Relaxed structures from a DFT study of the gas-phase reaction HfCpCl3 + Si(O)(OSiH3)2 → Hf(OSiCl(OSiH3)2)CpCl2; second reactant: a molecular model of a silanone, surface modeled: silica

They can include metastable forms and fragments. Learned potentials proposed many of the starting structures.

A free molecule (5 C, 3 Cl, 11 H, 1 Hf, 3 O and 3 Si atoms, singlet), relaxed in ωB97X-D3(BJ):
26
pbc="F F F"
Hf -0.273 -1.861 -0.557
C -2.118 -0.302 -1.083
H -2.282 0.534 -0.404
C -1.256 -0.299 -2.211
H -0.638 0.539 -2.533
C -1.3 -1.587 -2.8
H -0.726 -1.918 -3.665
C -2.201 -2.385 -2.044
H -2.435 -3.434 -2.231
C -2.711 -1.59 -0.989
H -3.408 -1.917 -0.218
Cl 1.015 -3.621 -1.454
Cl -0.927 -2.555 1.605
O 0.996 -0.441 -0.157
Si 1.335 0.918 0.625
Cl 0.271 2.451 -0.254
O 0.876 0.839 2.17
Si -0.538 0.929 3.012
H -0.519 -0.09 4.084
H -0.662 2.286 3.6
H -1.684 0.69 2.098
O 2.901 1.263 0.521
Si 3.857 2.597 0.686
H 3.928 3.318 -0.609
H 5.207 2.14 1.086
H 3.293 3.495 1.725

The reactants' complex (5 C, 3 Cl, 11 H, 1 Hf, 3 O and 3 Si atoms, singlet), relaxed in ωB97X-D3(BJ):
26
pbc="F F F"
Hf 0.827 -0.884 1.363
C -0.192 -3.083 1.082
H 0.292 -3.914 1.596
C -1.208 -2.25 1.617
H -1.635 -2.327 2.616
C -1.52 -1.264 0.647
H -2.239 -0.453 0.755
C -0.708 -1.498 -0.494
H -0.703 -0.891 -1.398
C 0.11 -2.621 -0.229
H 0.864 -3.04 -0.895
Cl 1.132 -1.285 3.672
Cl -0.235 1.346 2.229
Cl 3.017 -1.572 0.758
O 0.958 3.466 0.208
Si 0.244 2.129 0.265
O -1.134 1.821 -0.549
Si -2.021 2.894 -1.454
H -2.453 4.041 -0.622
H -3.208 2.14 -1.93
H -1.228 3.36 -2.615
O 1.2 0.738 -0.054
Si 2.276 0.78 -1.373
H 2.186 -0.543 -2.026
H 1.743 1.824 -2.274
H 3.634 1.087 -0.896
